Relaxed structures: F-43m SiC(100) on Fd-3m Ge(100)

8 cells of SiC(100) on 5 of Ge(100), with [001] along [01-3]; the film is strained by +2.8% and +2.8% in the plane and −2.0% along its normal. The learned potential PET-MAD placed the film on the substrate, for up to three pairs of terminations. DFT then relaxed up to 6 Å on each side of the interface, with the rest of the substrate held and the rest of the film rigid, and the same atoms of each slab alone.

The interface (72 C, 80 Ge, 10 H and 72 Si atoms), relaxed in r2SCAN+rVV10:
234
Lattice="4.0008 8.0016 0 -8.0016 4.0008 0 0 0 56" pbc="T T F"
H -2.807 2.016 6.825
H -1.188 2.007 6.83
H -6.807 6.016 6.825
H -5.189 6.008 6.83
H -2.807 6.016 6.825
H -1.188 6.008 6.83
H 1.194 6.016 6.825
H 2.812 6.008 6.83
H -2.807 10.017 6.825
H -1.188 10.009 6.83
Ge -3.996 2.009 7.77
Ge 0.005 2.009 7.77
Ge -3.996 6.01 7.77
Ge 0.005 6.01 7.77
Ge -3.996 10.011 7.77
Ge 0.003 0.008 9.147
Ge -3.997 4.009 9.147
Ge 0.003 4.009 9.147
Ge -3.997 8.01 9.147
Ge 0.003 8.01 9.147
Ge -5.998 4.005 10.556
Ge -1.997 4.005 10.556
Ge 2.004 4.005 10.556
Ge -1.997 8.006 10.556
Ge 2.004 8.006 10.556
Ge -1.999 2.005 11.977
Ge -6 6.005 11.977
Ge -1.999 6.005 11.977
Ge 2.001 6.005 11.977
Ge -2 10.006 11.977
Ge -4.001 2 13.394
Ge 0 2 13.394
Ge -4.001 6.001 13.394
Ge 0 6.001 13.394
Ge -4.001 10.002 13.394
Ge 0 0 14.808
Ge -4.001 4.001 14.808
Ge 0 4.001 14.808
Ge -4.001 8.002 14.808
Ge 0 8.002 14.808
Ge -6.001 4.001 16.223
Ge -2 4.001 16.223
Ge 2 4.001 16.223
Ge -2 8.002 16.223
Ge 2 8.002 16.223
Ge -2 2 17.637
Ge -6.001 6.001 17.637
Ge -2 6.001 17.637
Ge 2 6.001 17.637
Ge -2 10.002 17.637
Ge -4.001 2 19.052
Ge 0 2 19.052
Ge -4.001 6.001 19.052
Ge 0 6.001 19.052
Ge -4.001 10.002 19.052
Ge 0 0 20.466
Ge -4.001 4.001 20.466
Ge 0 4.001 20.466
Ge -4.001 8.002 20.466
Ge 0 8.002 20.466
Ge -6.001 4.001 21.881
Ge -2 4.001 21.881
Ge 2 4.001 21.881
Ge -2 8.002 21.881
Ge 2 8.002 21.881
Ge -2 2 23.295
Ge -6.001 6.001 23.295
Ge -2 6.001 23.295
Ge 2 6.001 23.295
Ge -2 10.002 23.295
Ge -0.081 6.013 24.645
Ge 0.073 1.963 24.729
Ge -4.007 5.933 24.712
Ge 0.025 9.93 24.772
Ge -3.976 10.046 24.76
Ge -0.033 4.04 26.047
Ge -4.141 7.969 26.05
Ge -3.717 3.946 26.167
Ge -7.444 4.014 26.225
Ge -0.422 7.898 26.184
Ge 1.903 4.598 27.301
Ge 1.35 7.002 27.524
Ge -1.813 4.191 27.676
Ge -5.401 3.555 27.772
Ge -2.489 7.952 27.753
Ge -1.009 0.733 27.891
Ge -2.302 5.98 29.29
Si -1.35 2.677 29.423
Ge -6.168 7.48 29.461
Ge -0.317 9.605 29.481
Si -5.446 5.112 29.599
Si -3.362 9.195 29.649
Si 0.591 7.216 29.684
Ge -4.179 11.47 29.664
C 0.12 3.282 30.516
C -3.813 5.371 30.538
C -2.786 2.348 30.592
C -0.813 6.378 30.585
C -4.774 8.35 30.619
C -6.764 4.368 30.727
C 2.136 7.334 30.749
C -1.846 9.374 30.726
Si -3.298 3.863 31.618
Si -0.329 4.828 31.602
Si 0.655 1.844 31.701
Si 2.644 5.82 31.715
Si -4.28 6.861 31.672
Si -1.345 7.857 31.711
Si 1.695 8.864 31.729
Si -2.273 10.877 31.754
C -1.812 4.355 32.713
C 1.149 5.305 32.74
C -5.811 6.363 32.733
C -0.821 1.366 32.785
C -4.766 3.368 32.763
C -2.817 7.338 32.775
C 0.174 8.354 32.764
C -3.825 10.349 32.766
Si -1.319 2.866 33.822
Si 1.677 3.839 33.821
Si -5.303 4.861 33.815
Si -2.31 5.84 33.817
Si 0.675 6.836 33.812
Si 3.681 7.847 33.83
Si -3.321 8.852 33.83
Si -0.305 9.858 33.831
C -2.81 2.353 34.896
C 0.182 3.348 34.894
C -6.81 4.351 34.884
C -3.81 5.352 34.891
C -0.817 6.344 34.889
C 2.178 7.343 34.886
C -4.823 8.349 34.89
C -1.815 9.354 34.89
Si 0.685 1.848 35.958
Si -3.316 3.849 35.958
Si -0.315 4.849 35.958
Si 2.685 5.849 35.958
Si -4.316 6.849 35.958
Si -1.316 7.85 35.958
Si 1.685 8.85 35.958
Si -2.316 10.85 35.958
C -0.815 1.348 37.023
C -4.816 3.349 37.023
C -1.816 4.349 37.023
C 1.185 5.349 37.023
C -5.816 6.349 37.023
C -2.816 7.35 37.023
C 0.185 8.35 37.023
C -3.816 10.35 37.023
Si -1.315 2.849 38.089
Si 1.685 3.849 38.089
Si -5.316 4.849 38.089
Si -2.316 5.849 38.089
Si 0.685 6.849 38.089
Si 3.686 7.85 38.089
Si -3.316 8.85 38.089
Si -0.315 9.85 38.089
C -2.816 2.349 39.154
C 0.185 3.349 39.154
C -6.817 4.349 39.154
C -3.816 5.349 39.154
C -0.815 6.349 39.154
C 2.185 7.35 39.154
C -4.816 8.35 39.154
C -1.816 9.35 39.154
Si 0.685 1.848 40.22
Si -3.316 3.849 40.22
Si -0.315 4.849 40.22
Si 2.685 5.849 40.22
Si -4.316 6.849 40.22
Si -1.316 7.85 40.22
Si 1.685 8.85 40.22
Si -2.316 10.85 40.22
C -0.815 1.348 41.286
C -4.816 3.349 41.286
C -1.816 4.349 41.286
C 1.185 5.349 41.286
C -5.816 6.349 41.286
C -2.816 7.35 41.286
C 0.185 8.35 41.286
C -3.816 10.35 41.286
Si -1.315 2.849 42.351
Si 1.685 3.849 42.351
Si -5.316 4.849 42.351
Si -2.316 5.849 42.351
Si 0.685 6.849 42.351
Si 3.686 7.85 42.351
Si -3.316 8.85 42.351
Si -0.315 9.85 42.351
C -2.811 2.335 43.415
C 0.181 3.361 43.415
C -6.811 4.335 43.415
C -3.82 5.362 43.415
C -0.81 6.335 43.415
C 2.181 7.362 43.415
C -4.811 8.336 43.415
C -1.82 9.363 43.415
Si 0.685 1.847 44.445
Si -3.316 3.847 44.445
Si 2.685 5.848 44.445
Si -1.316 7.848 44.445
Si -0.315 4.849 44.511
Si -4.316 6.849 44.511
Si 1.685 8.85 44.511
Si -2.316 10.85 44.511
C -0.732 1.373 45.553
C -4.733 3.374 45.553
C -1.899 4.319 45.553
C 1.268 5.374 45.553
C -5.9 6.32 45.553
C -2.732 7.375 45.553
C 0.102 8.32 45.553
C -3.899 10.32 45.553
Si -1.315 2.846 46.64
Si 1.684 3.846 46.639
Si -5.316 4.847 46.64
Si -2.316 5.847 46.639
Si 0.685 6.847 46.64
Si 3.685 7.847 46.639
Si -3.316 8.848 46.64
Si -0.316 9.847 46.639
C -2.607 1.716 47.553
C -6.607 3.716 47.553
C -0.025 3.978 47.555
C -0.606 5.716 47.553
C -4.026 5.979 47.555
C -4.607 7.717 47.553
C 1.975 7.979 47.555
C -2.026 9.979 47.555
Si -0.313 4.845 49.173
Si -4.314 6.845 49.173
Si 1.687 8.846 49.173
Si -2.314 10.846 49.173

The strained slab of F-43m SiC(100) alone (72 C and 72 Si atoms), relaxed in r2SCAN+rVV10:
144
Lattice="4.0008 8.0016 0 -8.0016 4.0008 0 0 0 33.6" pbc="T T F"
Si -1.298 2.827 6.742
Si -5.301 4.826 6.74
Si 0.701 6.827 6.742
Si -3.301 8.826 6.738
C -2.098 2.561 8.409
C -0.495 3.093 8.406
C -6.102 4.558 8.405
C -4.501 5.094 8.407
C -0.1 6.556 8.407
C 1.5 7.096 8.409
C -4.105 8.561 8.402
C -2.502 9.091 8.406
Si 0.702 1.824 9.302
Si -3.3 3.828 9.302
Si -0.3 4.826 9.303
Si 2.701 5.827 9.302
Si -4.3 6.828 9.3
Si -1.296 7.827 9.302
Si 1.703 8.829 9.302
Si -2.3 10.826 9.3
C -0.767 1.233 10.392
C -4.77 3.232 10.393
C -1.83 4.418 10.394
C 1.232 5.232 10.391
C -5.83 6.422 10.391
C -2.767 7.232 10.392
C 0.172 8.422 10.394
C -3.831 10.421 10.393
Si -1.299 2.825 11.428
Si -5.301 4.827 11.425
Si 0.701 6.826 11.426
Si -3.301 8.826 11.426
Si 1.7 3.826 11.507
Si -2.298 5.825 11.507
Si 3.7 7.827 11.506
Si -0.298 9.828 11.508
C -2.785 2.33 12.538
C 0.188 3.319 12.538
C -6.787 4.329 12.536
C -3.814 5.32 12.535
C -0.785 6.33 12.537
C 2.188 7.319 12.537
C -4.786 8.33 12.536
C -1.814 9.321 12.536
Si 0.701 1.824 13.604
Si -3.3 3.824 13.604
Si -0.299 4.824 13.604
Si 2.701 5.825 13.604
Si -4.3 6.825 13.604
Si -1.299 7.825 13.604
Si 1.701 8.825 13.604
Si -2.3 10.826 13.604
C -0.799 1.324 14.67
C -4.8 3.324 14.67
C -1.799 4.324 14.67
C 1.201 5.324 14.67
C -5.8 6.325 14.67
C -2.8 7.325 14.67
C 0.201 8.325 14.67
C -3.8 10.325 14.67
Si -1.299 2.824 15.735
Si 1.701 3.824 15.735
Si -5.3 4.824 15.735
Si -2.3 5.825 15.735
Si 0.701 6.825 15.735
Si 3.702 7.825 15.735
Si -3.3 8.825 15.735
Si -0.299 9.825 15.735
C -2.8 2.324 16.801
C 0.201 3.324 16.801
C -6.801 4.324 16.801
C -3.8 5.324 16.801
C -0.799 6.325 16.801
C 2.201 7.325 16.801
C -4.8 8.325 16.801
C -1.8 9.325 16.801
Si 0.701 1.824 17.867
Si -3.3 3.824 17.867
Si -0.299 4.824 17.867
Si 2.701 5.825 17.867
Si -4.3 6.825 17.867
Si -1.299 7.825 17.867
Si 1.701 8.825 17.867
Si -2.3 10.826 17.867
C -0.799 1.324 18.932
C -4.8 3.324 18.932
C -1.799 4.324 18.932
C 1.201 5.324 18.932
C -5.8 6.325 18.932
C -2.8 7.325 18.932
C 0.201 8.325 18.932
C -3.8 10.325 18.932
Si -1.299 2.824 19.998
Si 1.701 3.824 19.998
Si -5.3 4.824 19.998
Si -2.3 5.825 19.998
Si 0.701 6.825 19.998
Si 3.702 7.825 19.998
Si -3.3 8.825 19.998
Si -0.299 9.825 19.998
C -2.795 2.31 21.061
C 0.197 3.337 21.061
C -6.795 4.31 21.061
C -3.804 5.337 21.061
C -0.794 6.311 21.061
C 2.197 7.338 21.061
C -4.795 8.311 21.061
C -1.804 9.338 21.061
Si 0.701 1.822 22.091
Si -3.3 3.823 22.091
Si 2.701 5.823 22.091
Si -1.299 7.824 22.091
Si -0.299 4.824 22.157
Si -4.3 6.824 22.157
Si 1.701 8.825 22.157
Si -2.3 10.825 22.157
C -0.716 1.349 23.2
C -4.717 3.349 23.2
C -1.883 4.294 23.2
C 1.284 5.35 23.2
C -5.883 6.295 23.2
C -2.716 7.35 23.2
C 0.118 8.295 23.2
C -3.883 10.296 23.2
Si -1.299 2.822 24.287
Si 1.701 3.822 24.286
Si -5.3 4.822 24.287
Si -2.3 5.822 24.286
Si 0.701 6.822 24.287
Si 3.701 7.822 24.286
Si -3.299 8.823 24.287
Si -0.3 9.823 24.286
C -2.59 1.691 25.2
C -6.591 3.691 25.2
C -0.009 3.953 25.201
C -0.59 5.692 25.2
C -4.01 5.954 25.201
C -4.591 7.692 25.2
C 1.991 7.954 25.201
C -2.01 9.955 25.201
Si -0.297 4.82 26.819
Si -4.298 6.821 26.819
Si 1.703 8.821 26.819
Si -2.298 10.821 26.819

The interface (72 C, 80 Ge, 10 H and 72 Si atoms), relaxed in r2SCAN+rVV10:
234
Lattice="4.0008 8.0016 0 -8.0016 4.0008 0 0 0 56" pbc="T T F"
H -2.807 2.016 6.884
H -1.188 2.007 6.889
H -6.807 6.016 6.884
H -5.189 6.008 6.889
H -2.807 6.016 6.884
H -1.188 6.008 6.889
H 1.194 6.016 6.884
H 2.812 6.008 6.889
H -2.807 10.017 6.884
H -1.188 10.009 6.889
Ge -3.996 2.009 7.829
Ge 0.005 2.009 7.829
Ge -3.996 6.01 7.829
Ge 0.005 6.01 7.829
Ge -3.996 10.011 7.829
Ge 0.003 0.008 9.206
Ge -3.997 4.009 9.206
Ge 0.003 4.009 9.206
Ge -3.997 8.01 9.206
Ge 0.003 8.01 9.206
Ge -5.998 4.005 10.615
Ge -1.997 4.005 10.615
Ge 2.004 4.005 10.615
Ge -1.997 8.006 10.615
Ge 2.004 8.006 10.615
Ge -1.999 2.005 12.036
Ge -6 6.005 12.036
Ge -1.999 6.005 12.036
Ge 2.001 6.005 12.036
Ge -2 10.006 12.036
Ge -4.001 2 13.453
Ge 0 2 13.453
Ge -4.001 6.001 13.453
Ge 0 6.001 13.453
Ge -4.001 10.002 13.453
Ge 0 0 14.867
Ge -4.001 4.001 14.867
Ge 0 4.001 14.867
Ge -4.001 8.002 14.867
Ge 0 8.002 14.867
Ge -6.001 4.001 16.282
Ge -2 4.001 16.282
Ge 2 4.001 16.282
Ge -2 8.002 16.282
Ge 2 8.002 16.282
Ge -2 2 17.696
Ge -6.001 6.001 17.696
Ge -2 6.001 17.696
Ge 2 6.001 17.696
Ge -2 10.002 17.696
Ge -4.001 2 19.111
Ge 0 2 19.111
Ge -4.001 6.001 19.111
Ge 0 6.001 19.111
Ge -4.001 10.002 19.111
Ge 0 0 20.525
Ge -4.001 4.001 20.525
Ge 0 4.001 20.525
Ge -4.001 8.002 20.525
Ge 0 8.002 20.525
Ge -6.001 4.001 21.94
Ge -2 4.001 21.94
Ge 2 4.001 21.94
Ge -2 8.002 21.94
Ge 2 8.002 21.94
Ge -2 2 23.354
Ge -6.001 6.001 23.354
Ge -2 6.001 23.354
Ge 2 6.001 23.354
Ge -2 10.002 23.354
Ge -4.016 5.993 24.685
Ge 0.005 2.011 24.79
Ge 0.052 6.041 24.798
Ge 0.022 9.889 24.752
Ge -4.066 9.982 24.855
Ge -4.047 3.966 25.972
Ge 0.052 4.045 26.205
Ge -4.24 7.856 26.218
Ge -0.082 0.059 26.268
Ge 0.304 7.983 26.323
Ge -1.966 8.103 27.134
Ge -2.091 4.042 27.337
Ge -5.972 4.163 27.42
Ge 1.808 4.198 28.023
Ge 2.265 8.41 28.145
Ge -2.333 6.141 28.386
Ge -2.152 10.025 28.513
Ge -2.063 2.588 29.243
Ge -4.522 9.64 29.267
Ge -6.188 5.301 29.545
C 1.312 3.282 29.798
C 2.678 7.363 29.848
C -1.166 9.462 30.018
C -2.809 5.869 30.107
Si -0.355 3.163 30.81
Si -3.727 2.083 30.885
Si -7.801 4.102 30.879
Si -4.287 5.243 30.956
Si 1.193 7.05 31.021
Si -5.489 8.107 31.015
Si -1.323 6.284 31.099
Si -2.452 9.142 31.167
C -0.075 1.65 31.99
C -4.027 3.652 31.992
C -0.961 4.618 32.006
C 0.923 8.661 32.038
C -3.129 10.673 32.029
C 1.917 5.599 32.07
C -4.959 6.655 32.101
C -2.02 7.674 32.219
Si -1.567 1.167 33.082
Si -5.545 3.187 33.078
Si -2.508 4.123 33.065
Si 0.466 5.103 33.15
Si -6.536 6.135 33.091
Si -4.587 10.151 33.13
Si -3.518 7.144 33.2
Si -0.52 8.196 33.196
C -2.04 2.649 34.177
C 0.963 3.617 34.199
C -6.046 4.653 34.173
C -3.018 5.616 34.193
C -0.031 6.642 34.203
C 2.942 7.665 34.175
C -4.047 8.666 34.214
C -1.043 9.701 34.202
Si -7.55 4.15 35.248
Si -3.537 2.169 35.259
Si -0.543 3.141 35.257
Si -4.533 5.141 35.252
Si -1.535 6.143 35.263
Si 1.462 7.152 35.263
Si -5.543 8.146 35.266
Si -2.541 9.166 35.265
C -0.04 1.65 36.328
C -4.04 3.651 36.328
C -1.04 4.651 36.328
C 1.961 5.651 36.328
C -5.041 6.651 36.328
C -2.04 7.651 36.328
C 0.96 8.652 36.328
C -3.04 10.652 36.328
Si -1.54 1.15 37.393
Si -5.541 3.151 37.393
Si -2.54 4.151 37.393
Si 0.46 5.151 37.393
Si -6.541 6.151 37.393
Si -3.54 7.151 37.393
Si -0.54 8.152 37.393
Si -4.541 10.152 37.393
C -2.04 2.65 38.459
C 0.961 3.651 38.459
C -6.041 4.651 38.459
C -3.04 5.651 38.459
C -0.04 6.651 38.459
C 2.961 7.651 38.459
C -4.04 8.652 38.459
C -1.04 9.652 38.459
Si -3.54 2.15 39.525
Si -0.54 3.15 39.525
Si -7.541 4.151 39.525
Si -4.541 5.151 39.525
Si -1.54 6.151 39.525
Si 1.461 7.151 39.525
Si -5.541 8.152 39.525
Si -2.54 9.152 39.525
C -0.04 1.65 40.59
C -4.04 3.651 40.59
C -1.04 4.651 40.59
C 1.961 5.651 40.59
C -5.041 6.651 40.59
C -2.04 7.651 40.59
C 0.96 8.652 40.59
C -3.04 10.652 40.59
Si -1.54 1.15 41.656
Si -5.541 3.151 41.656
Si -2.54 4.151 41.656
Si 0.46 5.151 41.656
Si -6.541 6.151 41.656
Si -3.54 7.151 41.656
Si -0.54 8.152 41.656
Si -4.541 10.152 41.656
C -2.04 2.65 42.722
C 0.961 3.651 42.722
C -6.041 4.651 42.722
C -3.04 5.651 42.722
C -0.04 6.651 42.722
C 2.961 7.651 42.722
C -4.04 8.652 42.722
C -1.04 9.652 42.722
Si -3.541 2.152 43.777
Si -0.54 3.149 43.776
Si -7.542 4.152 43.777
Si -4.54 5.149 43.776
Si -1.541 6.152 43.777
Si 1.461 7.149 43.776
Si -5.541 8.153 43.777
Si -2.54 9.15 43.776
C -1.041 4.65 44.843
C -5.041 6.651 44.843
C 0.96 8.651 44.843
C -3.041 10.651 44.843
C -0.04 1.65 44.857
C -4.041 3.651 44.857
C 1.96 5.651 44.857
C -2.041 7.651 44.857
Si -1.557 1.146 45.902
Si -5.558 3.146 45.902
Si -2.526 4.156 45.904
Si 0.444 5.147 45.902
Si -6.527 6.156 45.904
Si -3.557 7.147 45.902
Si -0.526 8.157 45.904
Si -4.526 10.157 45.904
C -2.043 2.651 46.978
C 0.957 3.652 46.977
C -6.043 4.651 46.978
C -3.043 5.652 46.977
C -0.042 6.652 46.978
C 2.958 7.653 46.977
C -4.043 8.652 46.978
C -1.043 9.653 46.977
Si -3.635 2.429 47.998
Si -0.444 2.861 47.984
Si -7.636 4.429 47.998
Si -4.445 4.862 47.984
Si -1.635 6.429 47.998
Si 1.557 6.862 47.984
Si -5.636 8.43 47.998
Si -2.444 8.863 47.984
C -0.033 1.654 49.133
C -4.034 3.654 49.133
C 1.967 5.654 49.133
C -2.034 7.655 49.133

The strained slab of F-43m SiC(100) alone (72 C and 72 Si atoms), relaxed in r2SCAN+rVV10:
144
Lattice="4.0008 8.0016 0 -8.0016 4.0008 0 0 0 33.6" pbc="T T F"
C 0.943 3.705 7.163
C -3.057 5.705 7.163
C 2.943 7.706 7.163
C -1.058 9.706 7.163
Si -3.853 2.033 8.316
Si -0.217 3.244 8.316
Si -7.854 4.033 8.316
Si -4.218 5.245 8.316
Si -1.852 6.034 8.316
Si 1.783 7.245 8.316
Si -5.853 8.034 8.316
Si -2.218 9.245 8.317
C -0.028 1.639 9.33
C -4.029 3.64 9.33
C -1.04 4.636 9.329
C 1.971 5.64 9.33
C -5.041 6.637 9.329
C -2.029 7.64 9.33
C 0.96 8.637 9.33
C -3.041 10.638 9.33
Si -1.539 1.148 10.397
Si -5.539 3.149 10.397
Si -2.531 4.129 10.404
Si 0.462 5.149 10.398
Si -6.532 6.13 10.404
Si -3.539 7.15 10.397
Si -0.532 8.13 10.404
Si -4.532 10.131 10.404
C -2.035 2.637 11.471
C 0.965 3.64 11.466
C -6.036 4.638 11.472
C -3.036 5.641 11.466
C -0.035 6.638 11.471
C 2.965 7.641 11.466
C -4.035 8.639 11.471
C -1.036 9.642 11.466
Si -3.54 2.138 12.536
Si -0.532 3.141 12.536
Si -7.541 4.138 12.536
Si -4.532 5.141 12.536
Si -1.539 6.139 12.536
Si 1.469 7.142 12.536
Si -5.54 8.139 12.536
Si -2.532 9.142 12.536
C -0.034 1.64 13.603
C -4.035 3.64 13.603
C -1.035 4.64 13.603
C 1.966 5.641 13.603
C -5.035 6.641 13.603
C -2.035 7.641 13.603
C 0.966 8.641 13.603
C -3.035 10.642 13.603
Si -1.535 1.14 14.669
Si -5.535 3.14 14.669
Si -2.535 4.14 14.669
Si 0.466 5.14 14.669
Si -6.536 6.141 14.669
Si -3.535 7.141 14.669
Si -0.534 8.141 14.669
Si -4.535 10.142 14.669
C -2.035 2.64 15.734
C 0.966 3.64 15.734
C -6.035 4.64 15.734
C -3.035 5.641 15.734
C -0.034 6.641 15.734
C 2.966 7.641 15.734
C -4.035 8.641 15.734
C -1.035 9.641 15.734
Si -3.535 2.14 16.8
Si -0.534 3.14 16.8
Si -7.536 4.14 16.8
Si -4.535 5.141 16.8
Si -1.535 6.141 16.8
Si 1.466 7.141 16.8
Si -5.535 8.141 16.8
Si -2.535 9.141 16.8
C -0.034 1.64 17.866
C -4.035 3.64 17.866
C -1.035 4.64 17.866
C 1.966 5.641 17.866
C -5.035 6.641 17.866
C -2.035 7.641 17.866
C 0.966 8.641 17.866
C -3.035 10.642 17.866
Si -1.535 1.14 18.931
Si -5.535 3.14 18.931
Si -2.535 4.14 18.931
Si 0.466 5.14 18.931
Si -6.536 6.141 18.931
Si -3.535 7.141 18.931
Si -0.534 8.141 18.931
Si -4.535 10.142 18.931
C -2.035 2.64 19.997
C 0.966 3.64 19.997
C -6.035 4.64 19.997
C -3.035 5.641 19.997
C -0.034 6.641 19.997
C 2.966 7.641 19.997
C -4.035 8.641 19.997
C -1.035 9.641 19.997
Si -3.536 2.141 21.052
Si -0.534 3.138 21.052
Si -7.536 4.142 21.052
Si -4.535 5.139 21.052
Si -1.535 6.142 21.052
Si 1.466 7.139 21.052
Si -5.536 8.142 21.052
Si -2.534 9.139 21.052
C -0.035 1.64 22.132
C -4.035 3.64 22.132
C -1.035 4.64 22.119
C 1.966 5.641 22.132
C -5.036 6.64 22.119
C -2.035 7.641 22.132
C 0.965 8.64 22.119
C -3.036 10.641 22.119
Si -1.551 1.136 23.177
Si -5.552 3.136 23.177
Si -2.521 4.146 23.179
Si 0.449 5.136 23.177
Si -6.521 6.146 23.179
Si -3.552 7.137 23.177
Si -0.52 8.146 23.179
Si -4.521 10.147 23.179
C -2.037 2.641 24.253
C 0.963 3.642 24.252
C -6.038 4.641 24.253
C -3.038 5.642 24.252
C -0.037 6.641 24.253
C 2.963 7.642 24.252
C -4.038 8.642 24.253
C -1.038 9.643 24.252
Si -3.63 2.418 25.274
Si -0.438 2.851 25.259
Si -7.631 4.418 25.274
Si -4.439 4.851 25.259
Si -1.63 6.419 25.274
Si 1.562 6.852 25.259
Si -5.63 8.419 25.274
Si -2.439 8.852 25.259
C -0.028 1.643 26.409
C -4.029 3.644 26.409
C 1.973 5.644 26.409
C -2.028 7.644 26.409
